Crystal record: RbRaF6 (P-3)

This crystal was modelled from RbRaF6 (Pm-3; itself a constructed crystal) by rearranging the Rb and Ra atoms into a pattern of space group P-3.

We optimised the atoms and lattice with plane-wave r2SCAN in our DFT code, keeping the symmetry. We then ran the hybrid HSE06 (our DFT code) on the result. For comparison we relaxed it with r2SCAN+SOC (our DFT code).

Computing times, on virtual CPUs of a shared AMD EPYC server
Method | k-points | One run
r2SCAN (our DFT code) | 5×5×4 | 69 s on 2 CPUs
r2SCAN (VASP) | 5×5×4 | not given
mTASK (VASP) | 5×5×4 | not given
r2SCAN+SOC (our DFT code) | 5×5×4 | 89 s on 4 CPUs
HSE06 (our DFT code) | 5×5×4 | 80 s on 16 CPUs
HISS (our DFT code) | 5×5×4 | 77 s on 16 CPUs
One run is the wall time to compute the 24-atom cell from scratch, at fixed geometry with those k-points, plus any analysis of its bands, orbitals and charges, which differs between methods.

An atom moved by 1.3 Å as the cell relaxed, so its bonds may not be those that it was built with. HSE06 tends to make a metal's bands too wide and its moments too large, so a GGA is often nearer to measurement. The density of states is a broadened average over interpolated bands, and can be 20% or more from the value at the Fermi level itself.

data_RbRaF6
_symmetry_space_group_name_H-M 'P-3'
_symmetry_Int_Tables_number 147
_cell_length_a 7.317
_cell_length_b 7.317
_cell_length_c 9.037
_cell_angle_alpha 90
_cell_angle_beta 90
_cell_angle_gamma 120
loop_
_atom_site_label
_atom_site_fract_x
_atom_site_fract_y
_atom_site_fract_z
F1 0.4492 0.0453 0.0531
F2 0.066 0.3988 0.4218
F3 0.2941 0.1503 0.2183
Rb1 0 0 0
Ra1 0.6667 0.3333 0.3631
Rb2 0.3333 0.6667 0.2047
Ra2 0 0 0.5

Property | Method and value
Formation energy (eV/atom) | r2SCAN gives −2.182, r2SCAN+SOC gives −2.204
Volume per atom (Å³) | r2SCAN gives 17.46, r2SCAN+SOC gives 16.85
Density of states within 0.4 eV of E_F (states/eV per atom) | r2SCAN gives 1.07, HSE06 gives 0.57, r2SCAN+SOC gives 0.60

It has no band gap in r2SCAN, and the states at the Fermi level are mainly F p. It has none in HSE06 or HISS either.

At 0 K, the machine-learned potential PET-MAD-S 1.6 finds it unstable, with imaginary vibration at the zone centre (down to 140i cm⁻¹). In r2SCAN another ordering, of space group P3, lies 22 meV/atom lower.